Relaxed point defects in CuYP2S6 (P21)

Each is one defect in a periodic cell, named by the atoms that it adds and removes. Nearby atoms may have rearranged, and its site needn't be the most stable one. Unless it was free, the lattice is the bulk crystal's, which may come from another functional.

One S vacancy (Cu6P12S35Y6, charge +3, atomic moments summing to 0.9 μB), relaxed in r2SCAN:
59
Lattice="6.5124 7.3274 -0.09 6.3335 0 9.3706 6.6912 -7.3274 -9.5506" pbc="T T T"
S 7.345 -5.199 -6.974
P 11.234 -0.065 -6.659
S 12.693 -1.444 -6.595
Cu 14.52 -0.017 -6.341
S 10.022 -6.613 -5.223
S 10.881 0.926 -4.894
Cu 9.061 0.644 -3.67
S 13.872 1.914 -3.036
S 7.384 1.992 -2.997
P 8.657 3.56 -3.004
P 8.624 -3.992 -2.631
S 6.013 -1.607 -2.638
S 12.487 -1.564 -2.636
P 14.192 -2.207 -1.872
S 15.746 -0.799 -1.855
P 7.688 -2.127 -1.77
S 9.24 -0.787 -1.839
S 10.224 3.023 -1.795
P 7.66 5.156 -1.824
S 10.346 -4.376 -1.728
S 2.709 -0.779 -1.713
S 12.302 0.708 -0.324
S 12.3 -6.715 -0.244
S 5.699 0.621 -0.215
Y 4.744 -2.079 -0.068
Y 11.342 -1.973 -0.075
Y 14.943 1.53 -0.118
Y 1.954 1.642 -0.109
Y 8.359 1.588 -0.113
Y 4.737 5.211 -0.076
S 13.96 -3.006 -0.005
S 7.369 4.274 0.004
S 7.428 -2.984 0.078
S 2.804 -0.657 1.447
P 11.962 -5.82 1.543
S 10.461 -4.379 1.481
S 9.443 -0.605 1.478
P 11.975 1.535 1.528
S 10.43 2.935 1.475
S 16.016 -0.707 1.566
P 5.372 1.542 1.604
S 3.932 2.988 1.557
S 13.693 2.156 2.308
S 7.113 2.068 2.385
S 12.311 -1.609 2.621
P 4.361 -0.127 2.71
P 11.026 -0.116 2.686
S 5.622 -1.61 2.83
Cu 16.527 2.851 3.616
Cu 9.923 2.726 3.672
S 10.613 0.76 4.486
S 8.856 -2.864 4.662
S 8.739 4.289 4.677
Cu 9.373 6.283 5.417
Cu 9.506 -0.879 5.456
P 8.413 3.457 6.516
S 7.143 1.963 6.65
S 12.291 5.803 6.781
S 10.075 3.017 7.616

One S vacancy (Cu6P12S35Y6, charge +1, atomic moments summing to 0.7 μB), loosely relaxed in r2SCAN:
59
Lattice="6.5124 7.3274 -0.09 6.3335 0 9.3706 6.6912 -7.3274 -9.5506" pbc="T T T"
Y 11.357 -2.093 -9.504
P 5.592 -5.855 -7.774
S 7.174 -4.936 -6.926
S 12.338 -1.697 -6.737
P 11.111 -0.164 -6.714
Cu 9.028 -5.971 -6.498
S 10.812 0.836 -4.931
Cu 9.038 0.596 -3.626
S 7.372 1.969 -2.992
P 8.637 3.545 -2.985
P 8.698 -3.905 -2.949
S 13.869 1.952 -2.931
S 5.967 -1.614 -2.623
S 12.484 -1.566 -2.647
P 14.194 -2.193 -1.886
P 7.681 -2.224 -1.848
S 9.195 -0.787 -1.79
S 15.736 -0.783 -1.834
S 10.213 3.009 -1.79
P 7.631 5.131 -1.781
S 10.276 -4.306 -1.668
S 2.674 -0.795 -1.663
S 12.214 0.651 -0.316
Y 14.869 1.619 -0.253
S 12.337 -6.753 -0.183
S 5.712 0.593 -0.23
Y 4.728 -2.081 -0.05
Y 11.273 -2.039 -0.105
Y 1.912 1.638 -0.134
Y 8.369 1.551 -0.127
S 7.37 -3.027 0.018
S 13.913 -3.033 -0.038
S 7.337 4.235 0.032
S 15.852 -0.582 1.445
S 10.412 -4.425 1.481
S 9.382 -0.653 1.486
P 11.921 1.488 1.529
S 10.377 2.894 1.476
S 2.839 -0.674 1.6
P 5.401 1.434 1.617
S 3.855 2.809 1.611
S 13.627 2.13 2.295
S 7.114 2.073 2.372
S 12.253 -1.654 2.624
S 5.758 -1.74 2.691
P 10.972 -0.16 2.682
P 4.489 -0.246 2.77
Cu 16.505 2.797 3.609
Cu 9.877 2.691 3.677
S 3.922 0.643 4.529
S 10.557 0.716 4.481
S 8.863 -2.898 4.684
S 8.817 4.337 4.694
Cu 9.501 -0.92 5.514
Cu 9.522 6.287 5.514
P 8.442 3.483 6.508
S 7.172 1.978 6.607
S 12.258 5.78 6.842
S 10.074 3.035 7.674

One S vacancy (Cu6P12S35Y6, charge -1, atomic moments summing to 0.6 μB), loosely relaxed in r2SCAN:
59
Lattice="6.5124 7.3274 -0.09 6.3335 0 9.3706 6.6912 -7.3274 -9.5506" pbc="T T T"
Y 11.391 -2.017 -9.574
S 7.304 -5.167 -7.072
S 12.455 -1.654 -6.863
P 11.182 -0.158 -6.751
Cu 10.072 -4.544 -5.766
S 10.781 0.698 -4.946
S 9.081 -2.874 -4.716
Cu 9.751 -0.923 -3.841
P 8.383 -4.055 -3.129
S 7.339 1.99 -2.957
P 8.604 3.496 -2.967
S 12.423 -1.591 -2.702
S 5.741 -1.57 -2.586
P 7.478 -2.407 -1.937
P 14.14 -2.151 -1.903
S 15.608 -0.651 -1.867
S 10.186 3.047 -1.752
P 7.611 5.135 -1.816
S 9.952 -4.352 -1.711
S 2.6 -0.751 -1.662
S 9.271 -0.676 -1.684
S 12.221 -6.663 -0.302
S 12.322 0.626 -0.292
Y 8.376 1.484 -0.259
Y 11.096 -2.04 -0.196
S 5.659 0.624 -0.249
S 7.109 -3.26 -0.074
S 13.842 -2.994 -0.066
Y 1.847 1.662 -0.076
Y 4.629 -2.053 -0.042
Y 14.909 1.611 0.003
S 7.309 4.256 0.003
P 11.934 -5.83 1.543
S 10.405 -4.41 1.548
S 9.309 -0.682 1.498
S 15.892 -0.64 1.458
P 11.909 1.452 1.536
S 10.359 2.848 1.461
S 2.788 -0.58 1.566
P 5.397 1.485 1.585
S 3.885 2.934 1.578
S 7.119 2.074 2.346
S 13.558 2.094 2.431
S 12.204 -1.696 2.592
S 5.645 -1.666 2.687
P 10.926 -0.205 2.659
P 4.405 -0.138 2.743
Cu 9.893 2.689 3.676
Cu 16.455 2.687 3.66
S 10.523 0.678 4.453
S 4 0.754 4.538
S 8.906 -2.95 4.713
S 8.928 4.397 4.718
Cu 9.532 6.411 5.515
Cu 9.832 -1.104 5.633
P 8.46 3.548 6.516
S 7.199 2.037 6.565
S 12.228 5.777 6.787
S 10.045 3.091 7.734

One S vacancy (Cu6P12S35Y6, charge -3, atomic moments summing to 0.6 μB), relaxed in r2SCAN:
59
Lattice="6.5124 7.3274 -0.09 6.3335 0 9.3706 6.6912 -7.3274 -9.5506" pbc="T T T"
P 5.676 -5.804 -7.778
S 7.301 -4.992 -6.994
S 12.608 -1.614 -6.807
P 11.306 -0.155 -6.667
Cu 10.085 -4.501 -5.705
Cu 10.168 2.639 -5.702
S 10.911 0.697 -4.862
S 9.029 -2.84 -4.697
Cu 10.22 -1.13 -3.644
P 8.238 -4.059 -3.188
S 11.907 -2.59 -2.959
S 7.337 2.033 -2.964
P 8.631 3.513 -2.977
S 5.697 -1.53 -2.565
P 13.7 -1.946 -2.163
P 7.404 -2.435 -1.928
S 10.209 3.03 -1.775
P 7.681 5.17 -1.83
S 9.733 -4.393 -1.707
S 2.661 -0.726 -1.667
S 9.209 -0.65 -1.687
S 16.079 -0.464 -1.665
S 12.273 0.522 -0.357
Y 10.978 -2.205 -0.296
Y 8.367 1.486 -0.273
S 12.409 -6.611 -0.224
S 13.671 -2.916 -0.234
Y 17.742 -1.892 -0.231
S 5.642 0.68 -0.246
S 6.997 -3.354 -0.108
Y 14.934 1.352 -0.054
Y 4.597 -2.035 -0.037
Y 1.858 1.889 -0.047
S 7.369 4.278 -0.022
S 10.362 2.813 1.436
S 10.36 -4.504 1.519
S 9.246 -0.735 1.473
P 11.871 1.36 1.473
S 15.983 -0.698 1.624
S 2.783 -0.484 1.553
P 5.4 1.542 1.594
S 3.937 3.026 1.635
S 7.145 2.082 2.345
S 13.521 1.96 2.387
S 12.111 -1.759 2.617
P 10.855 -0.257 2.627
S 5.607 -1.63 2.658
P 4.387 -0.074 2.742
Cu 9.869 2.756 3.664
S 10.444 0.689 4.393
S 4.024 0.787 4.549
S 8.938 -2.972 4.686
S 9.012 4.503 4.74
Cu 9.82 -1.096 5.602
Cu 9.688 6.463 5.705
P 8.381 3.744 6.549
S 7.378 2.024 6.557
S 12.331 5.845 6.759
S 9.994 3.303 7.79

One interstitial Y atom (Cu6P12S36Y7, charge +3), relaxed in r2SCAN:
61
Lattice="6.5124 7.3274 -0.09 6.3335 0 9.3706 6.6912 -7.3274 -9.5506" pbc="T T T"
S 7.222 -5.276 -6.918
P 11.096 -0.183 -6.751
S 12.483 -1.635 -6.73
Cu 10.05 -4.52 -5.802
Cu 10.156 2.717 -5.675
Y 14.149 -0.081 -5.066
S 10.866 0.706 -4.917
S 9.034 -2.877 -4.763
Cu 9.758 -0.933 -3.891
S 13.865 1.978 -3.074
P 8.638 -3.783 -2.985
S 12.671 -1.404 -2.988
P 8.562 3.481 -2.994
S 7.287 1.988 -2.918
S 5.88 -1.59 -2.59
P 14.21 -2.148 -1.94
S 10.188 -4.292 -1.752
P 7.578 -2.208 -1.811
S 15.745 -0.743 -1.79
S 10.149 3.025 -1.774
P 7.632 5.148 -1.837
S 2.64 -0.757 -1.7
S 9.126 -0.789 -1.742
S 12.223 -6.681 -0.276
S 12.173 0.577 -0.346
S 5.608 0.61 -0.216
Y 8.291 1.601 -0.196
Y 14.79 1.602 -0.206
S 13.744 -2.984 -0.15
Y 1.868 1.615 -0.149
Y 4.723 5.253 -0.052
S 7.29 -3.078 0.021
Y 4.622 -2.102 -0.049
Y 11.043 -2.052 -0.009
S 7.31 4.3 0.004
S 10.345 2.882 1.444
P 11.848 -5.876 1.549
S 15.853 -0.746 1.503
S 9.252 -0.613 1.519
P 11.861 1.441 1.494
S 10.339 -4.474 1.551
S 2.691 -0.63 1.604
P 5.351 1.484 1.609
S 3.832 2.931 1.561
S 13.57 2.073 2.272
S 7.047 2.102 2.389
S 12.115 -1.692 2.607
P 4.342 -0.164 2.726
P 10.877 -0.158 2.689
S 5.587 -1.663 2.775
Cu 9.882 2.717 3.646
S 3.726 0.717 4.531
S 10.502 0.728 4.483
S 8.816 -2.958 4.679
S 8.958 4.454 4.698
Cu 9.481 -0.97 5.474
Cu 10.063 6.157 5.731
S 7.185 2.047 6.513
P 8.469 3.526 6.496
S 12.249 5.907 6.825
S 10.068 3.049 7.668

One interstitial Y atom (Cu6P12S36Y7, charge +2, atomic moments summing to 0.6 μB), relaxed in r2SCAN:
61
Lattice="6.5124 7.3274 -0.09 6.3335 0 9.3706 6.6912 -7.3274 -9.5506" pbc="T T T"
Y 11.437 -2.011 -9.554
S 7.529 -5.357 -6.82
S 12.479 -1.509 -6.761
P 11.127 -0.013 -6.789
Cu 9.713 -4.738 -5.895
Y 14.308 -0.067 -5.163
S 10.781 0.784 -4.934
S 9.104 -2.888 -4.766
Cu 9.775 -0.916 -3.903
S 12.71 -1.366 -3.072
S 13.887 1.959 -3.117
P 8.648 -3.792 -3.019
P 8.555 3.506 -2.97
S 7.277 2.013 -2.894
S 5.868 -1.584 -2.613
P 14.19 -2.134 -1.973
S 10.182 -4.312 -1.77
P 7.568 -2.224 -1.849
S 9.115 -0.805 -1.753
S 15.758 -0.759 -1.8
S 10.158 3.026 -1.784
P 7.645 5.155 -1.787
S 2.651 -0.746 -1.644
S 12.122 0.525 -0.354
S 12.21 -6.639 -0.252
S 13.687 -2.952 -0.178
S 5.644 0.594 -0.207
Y 8.304 1.592 -0.198
Y 14.777 1.559 -0.238
Y 1.837 1.636 -0.055
S 7.267 -3.102 -0.026
Y 4.644 -2.114 -0.045
Y 10.942 -2.135 0.026
S 7.33 4.298 0.045
S 10.333 2.859 1.44
P 11.858 -5.642 1.524
S 10.065 -4.431 1.503
S 15.887 -0.673 1.479
S 9.193 -0.624 1.533
P 11.828 1.393 1.479
P 5.393 1.479 1.617
S 3.895 2.922 1.574
S 2.764 -0.671 1.66
S 13.532 2.03 2.247
S 7.094 2.096 2.391
S 12.054 -1.747 2.621
S 5.681 -1.695 2.745
P 4.437 -0.191 2.749
P 10.837 -0.194 2.684
Cu 9.885 2.693 3.643
Cu 16.333 2.744 3.649
S 10.493 0.708 4.48
S 3.906 0.676 4.574
S 8.753 -2.911 4.708
S 8.995 4.416 4.716
Cu 9.451 -0.941 5.52
Cu 10.092 6.125 5.736
S 7.206 2.027 6.542
P 8.479 3.515 6.525
S 12.276 5.916 6.856
S 10.052 3.071 7.74

One interstitial Cu atom (Cu7P12S36Y6, charge +1), loosely relaxed in r2SCAN:
61
Lattice="6.5124 7.3274 -0.09 6.3335 0 9.3706 6.6912 -7.3274 -9.5506" pbc="T T T"
S 7.269 -5.065 -6.985
P 11.262 -0.086 -6.55
S 12.859 -1.177 -6.119
Cu 10.077 -4.635 -5.802
Cu 13.836 0.762 -5.241
S 10.456 0.859 -4.932
S 9.065 -2.947 -4.802
Cu 16.051 -0.927 -4.117
Cu 9.574 -0.925 -3.971
S 13.833 1.873 -3.233
P 8.598 -3.896 -3.062
S 7.3 2.011 -2.863
P 8.554 3.526 -2.946
S 5.886 -1.629 -2.611
S 12.405 -1.643 -2.637
P 7.58 -2.302 -1.856
P 14.132 -2.228 -1.877
S 15.653 -0.782 -1.866
S 10.132 -4.412 -1.801
S 9.106 -0.872 -1.772
S 10.165 3.047 -1.77
P 7.631 5.179 -1.776
S 2.663 -0.746 -1.666
S 12.182 0.585 -0.357
S 12.28 -6.725 -0.192
S 5.703 0.602 -0.234
Y 14.836 1.499 -0.24
Y 8.347 1.582 -0.19
Y 11.179 -2.113 -0.123
Y 1.893 1.631 -0.054
S 7.282 -3.192 -0.035
S 13.898 -3.037 -0.017
Y 4.668 -2.079 -0.037
S 7.313 4.322 0.062
S 9.318 -0.671 1.426
S 10.336 -4.461 1.461
P 11.894 1.414 1.49
S 10.401 2.872 1.469
P 11.908 -5.818 1.595
S 16.155 -0.854 1.578
S 2.824 -0.601 1.552
P 5.448 1.453 1.607
S 3.979 2.947 1.581
S 13.641 1.954 2.268
S 7.167 2.043 2.374
S 12.151 -1.728 2.59
P 10.9 -0.21 2.645
S 5.669 -1.701 2.686
P 4.434 -0.175 2.741
Cu 16.205 2.807 3.524
Cu 9.869 2.684 3.661
S 10.5 0.681 4.439
S 3.982 0.693 4.545
S 8.711 -2.892 4.714
S 8.834 4.341 4.699
Cu 9.43 -0.928 5.495
P 8.409 3.477 6.498
S 7.154 1.967 6.613
S 12.285 5.842 6.769
S 10.038 3.016 7.665
Y 11.03 5.219 9.181

One interstitial Cu atom (Cu7P12S36Y6, charge -1), loosely relaxed in r2SCAN:
61
Lattice="6.5124 7.3274 -0.09 6.3335 0 9.3706 6.6912 -7.3274 -9.5506" pbc="T T T"
P 5.657 -5.87 -7.849
S 7.392 -5.289 -7.094
S 12.509 -1.729 -6.854
P 11.264 -0.217 -6.755
Cu 9.979 -4.623 -5.815
S 10.804 0.663 -4.981
S 9.033 -2.959 -4.714
Cu 9.707 -0.965 -3.965
Cu 16.096 -0.923 -4.041
S 7.289 2.022 -3.007
P 8.601 3.494 -3.043
P 8.649 -3.834 -2.891
S 13.935 1.963 -2.925
S 5.911 -1.673 -2.551
S 12.473 -1.447 -2.623
P 14.152 -2.157 -1.853
P 7.613 5.137 -1.909
P 7.635 -2.215 -1.755
S 9.145 -0.754 -1.779
S 15.711 -0.771 -1.824
S 10.154 2.951 -1.825
S 10.25 -4.222 -1.685
S 2.648 -0.794 -1.716
S 12.244 -6.747 -0.315
S 5.573 0.537 -0.255
S 12.267 0.802 -0.181
Y 8.238 1.582 -0.232
Y 11.255 -1.893 -0.101
Y 1.851 1.572 -0.123
Y 14.938 1.603 -0.133
S 7.279 4.285 -0.084
Y 4.734 5.206 -0.122
S 13.852 -3.041 -0.038
Y 4.585 -2.232 0.023
S 7.362 -3.021 0.105
S 16.011 -0.781 1.374
S 9.854 2.971 1.369
S 10.562 -4.396 1.49
S 2.727 -0.684 1.516
S 9.399 -0.529 1.472
S 3.815 2.877 1.531
P 5.295 1.402 1.57
P 11.973 1.977 1.582
S 6.994 2.046 2.322
Cu 14.084 -0.439 2.441
S 14.165 1.763 2.501
S 12.173 -1.482 2.632
P 10.961 0.181 2.62
S 5.542 -1.755 2.713
P 4.306 -0.218 2.722
Cu 16.132 2.513 3.479
Cu 9.615 2.765 3.588
S 3.913 0.695 4.511
S 10.42 0.856 4.475
S 8.935 -2.937 4.664
S 8.703 4.438 4.708
Cu 9.501 -0.911 5.444
P 8.37 3.536 6.498
S 7.115 2.021 6.578
S 12.249 5.802 6.684
S 10.002 3.032 7.638

One interstitial Cu atom (Cu7P12S36Y6, charge -3), loosely relaxed in r2SCAN:
61
Lattice="6.5124 7.3274 -0.09 6.3335 0 9.3706 6.6912 -7.3274 -9.5506" pbc="T T T"
S 7.229 -5.175 -7.221
S 12.447 -1.605 -6.988
P 11.161 -0.117 -6.902
Cu 7.788 -1.162 -5.97
Cu 9.883 -4.478 -5.87
S 10.89 0.843 -5.135
S 8.996 -2.743 -4.835
Cu 9.667 -0.723 -4.215
P 8.554 3.49 -3.005
S 7.313 -5.053 -2.916
P 8.545 -3.498 -2.859
S 12.508 -1.493 -2.785
S 7.242 2.036 -2.817
S 6.035 -1.503 -2.4
P 14.176 -2.164 -1.99
S 15.706 -0.746 -1.961
S 9.403 -0.484 -1.997
S 10.272 -4.122 -1.941
S 10.201 3.038 -1.894
P 7.609 5.171 -1.881
S 2.654 -0.794 -1.706
P 7.835 -1.866 -1.515
S 12.175 -6.637 -0.46
Y 14.891 1.698 -0.477
Y 17.697 -2.013 -0.317
S 13.854 -3.044 -0.17
Y 11.216 -1.941 -0.215
S 5.679 0.621 -0.191
Y 1.857 1.605 -0.168
Y 8.419 1.685 -0.162
S 7.201 4.342 -0.07
S 12.581 0.414 0.018
Y 4.815 -2.276 0.124
S 13.498 3.557 0.572
S 10.278 -4.431 1.347
S 15.853 -0.651 1.34
S 9.976 3.149 1.334
P 11.839 -5.785 1.37
S 9.439 -0.587 1.395
S 2.783 -0.562 1.5
S 3.801 2.966 1.5
P 5.348 1.529 1.589
P 12.345 1.512 1.894
S 7.018 2.195 2.385
S 12.036 -1.959 2.725
P 11.048 -0.168 2.663
P 4.322 -0.064 2.734
S 5.606 -1.553 2.818
S 13.87 1.065 3.291
Cu 15.767 2.433 3.303
Cu 9.869 2.609 3.481
S 10.383 0.645 4.439
S 3.815 0.847 4.502
S 8.729 -3.015 4.624
S 8.95 4.349 4.628
Cu 9.383 -1.032 5.443
Cu 9.467 6.39 5.39
P 8.478 3.53 6.419
S 7.222 2.01 6.469
S 12.255 5.844 6.674
S 10.051 3.056 7.648

One interstitial Cu atom (Cu7P12S36Y6, charge -2, atomic moments summing to 0.7 μB), loosely relaxed in r2SCAN:
61
Lattice="6.5124 7.3274 -0.09 6.3335 0 9.3706 6.6912 -7.3274 -9.5506" pbc="T T T"
S 7.296 -5.208 -7.143
S 12.498 -1.65 -6.886
P 11.217 -0.164 -6.817
Cu 9.908 -4.511 -5.795
S 10.793 0.767 -5.066
S 8.921 -2.852 -4.731
Cu 9.68 -0.876 -4.143
P 8.591 3.493 -3.016
S 7.29 2.02 -2.923
S 13.871 2.13 -2.895
P 8.546 -3.62 -2.813
S 12.505 -1.513 -2.742
S 5.989 -1.531 -2.424
P 14.174 -2.175 -1.934
S 15.72 -0.769 -1.881
S 9.318 -0.586 -1.939
S 10.199 3.021 -1.853
P 7.632 5.144 -1.869
S 10.223 -4.171 -1.755
S 2.646 -0.773 -1.705
P 7.75 -1.986 -1.507
S 12.222 -6.705 -0.378
Y 14.909 1.599 -0.252
Y 11.192 -1.94 -0.187
S 5.649 0.633 -0.205
S 12.363 0.573 -0.215
Y 8.393 1.588 -0.207
S 13.847 -3.038 -0.112
Y 1.859 1.61 -0.122
Y 4.739 5.233 -0.108
Y 4.668 -2.139 0.016
S 7.301 4.289 -0.044
S 13.259 3.547 0.479
P 11.917 -5.831 1.448
S 10.419 -4.422 1.414
S 15.94 -0.76 1.364
S 9.335 -0.635 1.414
S 10.11 2.989 1.373
S 2.764 -0.579 1.534
P 12.214 1.82 1.516
P 5.353 1.508 1.606
S 3.826 2.953 1.562
S 7.058 2.135 2.371
S 12.072 -1.75 2.616
Cu 14.028 -0.734 2.641
P 10.966 -0.001 2.567
S 13.999 1.468 2.742
S 5.59 -1.606 2.756
P 4.334 -0.097 2.753
Cu 15.992 2.547 3.384
Cu 9.761 2.674 3.558
S 10.429 0.715 4.425
S 3.865 0.803 4.532
S 8.826 -2.954 4.654
S 8.877 4.386 4.677
Cu 9.492 -0.977 5.472
Cu 9.47 6.398 5.464
S 7.19 2.011 6.529
P 8.453 3.521 6.466
S 12.257 5.789 6.717
S 10.047 3.026 7.664

One interstitial P atom (Cu6P13S36Y6, charge +1), loosely relaxed in r2SCAN:
61
Lattice="6.5124 7.3274 -0.09 6.3335 0 9.3706 6.6912 -7.3274 -9.5506" pbc="T T T"
Y 11.37 -2.073 -9.5
S 7.163 -5.079 -7.153
S 12.387 -1.606 -6.815
P 11.106 -0.116 -6.754
Cu 9.94 -4.923 -5.575
S 10.716 0.794 -4.965
S 9.211 -2.868 -4.794
S 14.656 1.037 -4.69
Cu 15.978 -0.75 -4.11
Cu 9.73 -0.851 -3.893
P 13.842 1.913 -3.113
P 8.647 -3.658 -3.039
P 8.587 3.525 -2.908
S 7.32 2.021 -2.84
S 5.892 -1.52 -2.604
S 12.425 -1.54 -2.639
S 10.098 -4.32 -1.763
P 14.131 -2.165 -1.848
P 7.592 -2.148 -1.831
S 15.674 -0.757 -1.784
S 9.134 -0.74 -1.73
S 10.196 3.042 -1.726
P 7.629 5.15 -1.73
S 2.636 -0.738 -1.61
S 12.123 -6.681 -0.322
S 12.186 0.643 -0.266
S 5.663 0.651 -0.194
S 7.276 -3.117 -0.057
Y 11.177 -2.032 -0.079
Y 14.842 1.541 -0.098
Y 8.313 1.632 -0.127
S 13.826 -3.018 -0.021
Y 4.644 -2.058 -0.008
Y 1.807 1.618 -0.037
S 7.353 4.314 0.114
P 11.808 -5.802 1.489
S 10.274 -4.392 1.506
S 9.31 -0.62 1.49
S 15.825 -0.648 1.471
S 10.339 2.917 1.522
P 11.861 1.495 1.567
S 2.846 -0.644 1.727
P 5.396 1.469 1.658
S 3.813 2.828 1.718
S 13.567 2.134 2.347
S 7.092 2.13 2.423
S 5.797 -1.753 2.61
S 12.151 -1.665 2.635
P 10.89 -0.153 2.709
P 4.555 -0.247 2.778
Cu 16.34 2.766 3.629
Cu 9.86 2.733 3.724
S 10.478 0.725 4.504
S 4.4 0.548 4.671
S 8.799 -2.908 4.757
S 8.895 4.412 4.784
Cu 9.454 -0.922 5.553
S 7.185 2.02 6.613
P 8.441 3.534 6.571
S 12.246 5.741 6.872
S 10.013 3.046 7.798

One interstitial P atom (Cu6P13S36Y6, charge +3), loosely relaxed in r2SCAN:
61
Lattice="6.5124 7.3274 -0.09 6.3335 0 9.3706 6.6912 -7.3274 -9.5506" pbc="T T T"
Y 11.349 -2.075 -9.516
S 7.262 -5.198 -7.059
S 12.352 -1.68 -6.806
P 11.112 -0.162 -6.806
Cu 10.075 -4.629 -5.765
S 10.709 0.757 -4.984
S 9.097 -2.901 -4.759
P 7.208 0.235 -4.204
Cu 9.33 -0.723 -4.058
P 8.647 -3.818 -2.991
S 6.179 -1.215 -2.953
S 13.87 2.035 -3.034
P 8.644 3.463 -2.989
S 7.089 1.998 -2.853
S 12.484 -1.588 -2.659
P 14.195 -2.207 -1.886
P 7.726 -2.132 -1.852
S 10.214 -4.258 -1.76
S 15.709 -0.771 -1.835
S 10.159 2.838 -1.804
P 7.612 5.052 -1.776
S 9.211 -0.71 -1.722
S 2.683 -0.907 -1.629
S 12.208 -6.715 -0.312
S 12.237 0.618 -0.319
Y 14.896 1.609 -0.304
S 7.084 -2.961 -0.126
Y 11.326 -2.111 -0.136
S 5.653 0.475 -0.144
Y 1.825 1.605 -0.056
S 13.917 -3.045 -0.034
Y 8.283 1.485 0.036
S 7.372 4.185 0.061
Y 4.365 -2.163 0.318
S 15.822 -0.595 1.408
P 11.919 -5.851 1.515
S 10.385 -4.416 1.453
P 11.947 1.425 1.525
S 9.405 -0.774 1.588
S 10.316 2.734 1.589
S 3.874 2.854 1.595
S 2.684 -0.581 1.727
P 5.357 1.393 1.669
S 13.614 2.193 2.269
S 7.071 2.012 2.448
S 12.357 -1.746 2.654
P 11.067 -0.277 2.657
S 5.544 -1.757 2.814
P 4.347 -0.18 2.872
Cu 16.442 2.728 3.56
Cu 10.022 2.641 3.847
S 10.694 0.615 4.528
S 8.829 -2.99 4.683
S 4.022 0.727 4.66
S 8.903 4.33 4.744
Cu 9.52 6.338 5.531
Cu 9.585 -1.027 5.552
P 8.478 3.46 6.545
S 7.229 1.939 6.588
S 12.267 5.683 6.809
S 10.062 3.008 7.768

One interstitial P atom (Cu6P13S36Y6, charge -1), loosely relaxed in r2SCAN:
61
Lattice="6.5124 7.3274 -0.09 6.3335 0 9.3706 6.6912 -7.3274 -9.5506" pbc="T T T"
Y 11.346 -2.057 -9.513
P 5.567 -5.822 -7.754
S 7.296 -5.233 -6.995
S 12.233 -1.646 -6.756
P 10.997 -0.109 -6.734
Cu 10.159 -4.742 -5.779
S 10.397 0.718 -4.97
S 9.261 -3.025 -4.764
Cu 8.879 -0.773 -4.167
P 6.759 -0.787 -3.064
S 5.319 -2.294 -2.98
P 8.824 -3.767 -2.932
S 14.057 2.051 -2.907
P 8.507 3.58 -2.946
S 7.263 2.053 -2.844
S 12.559 -1.554 -2.641
P 14.26 -2.176 -1.878
P 8.013 -1.952 -1.898
S 15.768 -0.754 -1.851
S 10.379 -4.267 -1.68
S 9.607 -0.664 -1.712
S 10.083 3.005 -1.744
P 7.582 5.184 -1.732
S 2.569 -0.717 -1.636
S 5.707 0.554 -0.309
S 12.317 0.681 -0.297
S 12.206 -6.694 -0.209
Y 4.648 -2.126 -0.182
Y 8.323 1.513 -0.217
Y 14.913 1.789 -0.232
S 7.388 -2.846 -0.117
Y 11.371 -2.033 -0.055
S 13.991 -3.025 -0.023
Y 1.835 1.586 -0.03
S 7.292 4.268 0.076
S 15.81 -0.528 1.34
S 10.335 2.863 1.442
S 2.817 -0.691 1.547
S 9.447 -0.702 1.526
P 11.931 1.521 1.524
S 10.427 -4.336 1.567
P 5.388 1.364 1.555
S 3.895 2.827 1.575
S 7.105 1.974 2.326
S 13.598 2.28 2.282
S 5.685 -1.786 2.611
S 12.366 -1.59 2.635
P 4.439 -0.272 2.711
P 11.021 -0.15 2.699
Cu 16.216 2.758 3.616
Cu 9.895 2.675 3.665
S 4.095 0.592 4.53
S 10.542 0.695 4.49
S 8.651 -2.888 4.703
S 8.88 4.325 4.721
Cu 9.587 6.291 5.514
Cu 9.812 -1.14 5.623
P 8.476 3.476 6.541
S 7.162 2.013 6.622
S 12.189 5.795 6.878
S 10.064 2.987 7.732

One interstitial P atom (Cu6P13S36Y6, charge -3), relaxed in r2SCAN:
61
Lattice="6.5124 7.3274 -0.09 6.3335 0 9.3706 6.6912 -7.3274 -9.5506" pbc="T T T"
P 5.691 -5.974 -7.919
S 7.389 -5.354 -7.105
S 12.45 -1.806 -6.93
P 11.207 -0.286 -6.868
Cu 9.926 -4.64 -5.825
S 10.787 0.585 -5.069
S 8.928 -3.022 -4.722
Cu 9.626 -1.007 -4.054
Cu 16.092 -0.951 -4.063
S 7.498 2.062 -3.036
P 8.814 3.533 -2.977
P 8.49 -3.884 -2.89
S 13.682 2.006 -2.913
S 12.392 -1.822 -2.786
S 5.875 -1.549 -2.6
P 14.11 -2.274 -1.928
S 15.576 -0.8 -1.889
P 7.66 5.123 -1.907
P 7.582 -2.157 -1.822
S 9.143 -0.778 -1.848
S 10.065 -4.38 -1.688
S 10.276 2.971 -1.674
S 2.658 -0.764 -1.609
S 12.337 -6.819 -0.389
S 12.312 0.201 -0.312
S 5.647 0.599 -0.215
S 13.833 -3.132 -0.09
Y 11.099 -2.154 -0.135
Y 1.886 1.578 -0.118
Y 8.374 1.656 -0.136
S 7.225 4.279 -0.11
S 7.294 -2.915 0.057
Y 4.584 -2.175 0.082
Y 14.624 1.738 0.238
S 15.986 -0.722 1.247
S 10.573 -4.556 1.445
S 9.197 -0.621 1.39
S 9.972 3.131 1.383
P 12.151 1.296 1.53
S 3.809 2.9 1.536
S 2.765 -0.624 1.574
P 5.333 1.467 1.597
S 7.01 2.144 2.376
P 10.828 -0.124 2.545
S 11.89 -1.81 2.641
S 14.21 2.978 2.648
S 5.613 -1.673 2.775
P 4.357 -0.161 2.761
P 13.769 0.914 2.869
Cu 16.289 2.547 3.519
Cu 9.764 2.761 3.534
S 10.414 0.804 4.348
S 3.911 0.72 4.557
S 8.802 4.379 4.682
S 9.434 -2.863 4.892
Cu 9.657 -0.78 5.635
S 7.221 1.914 6.506
P 8.429 3.47 6.462
S 12.335 5.766 6.588
S 10.062 3 7.62
Y 11.021 5.239 9.169
